Relaxed crystal structures

La2Mg3Sn4 (Cmce), relaxed in r2SCAN:
{"group": "Cmce", "cell": {"a": 6.489, "b": 16.924, "c": 8.721}, "sites": [["La", "8f", 0, 0.1147, 0.4171], ["Mg", "4a", 0, 0, 0], ["Mg", "8e", 0.25, 0.286, 0.25], ["Sn", "8e", 0.25, 0.4542, 0.25], ["Sn", "8f", 0, 0.1858, 0.0501]]}

LaMgSn2 (I-42m), relaxed in r2SCAN:
{"group": "I-42m", "cell": {"a": 8.374, "c": 12.535}, "sites": [["La", "4d", 0, 0.5, 0.25], ["La", "4e", 0, 0, 0.159], ["Mg", "8i", 0.1648, 0.1648, 0.3996], ["Sn", "8f", 0.3247, 0, 0], ["Sn", "8i", 0.1914, 0.1914, 0.6529]]}

LaMg6Sn2 (P4/mmm), relaxed in r2SCAN:
{"group": "P4/mmm", "cell": {"a": 4.528, "c": 10.937}, "sites": [["La", "1a", 0, 0, 0], ["Mg", "1b", 0, 0, 0.5], ["Mg", "1d", 0.5, 0.5, 0.5], ["Mg", "4i", 0, 0.5, 0.2957], ["Sn", "2h", 0.5, 0.5, 0.1308]]}

LaMg6Sn2 (P-3m1), relaxed in r2SCAN:
{"group": "P-3m1", "cell": {"a": 4.95, "c": 10.406}, "sites": [["La", "1a", 0, 0, 0], ["Sn", "2d", "1/3", "2/3", 0.176], ["Mg", "2d", "1/3", "2/3", 0.762], ["Mg", "2c", 0, 0, 0.3547], ["Mg", "2d", "1/3", "2/3", 0.4623]]}

LaMg6Sn2 (C2/m), relaxed in r2SCAN:
{"group": "C2/m", "cell": {"a": 9.04, "b": 4.726, "c": 10.418, "beta": 95.31}, "sites": [["La", "2a", 0, 0, 0], ["Sn", "4i", 0.3504, 0, 0.1765], ["Mg", "4i", 0.3237, 0, 0.7596], ["Mg", "4i", 0.0007, 0, 0.3539], ["Mg", "4i", 0.3315, 0, 0.4604]]}
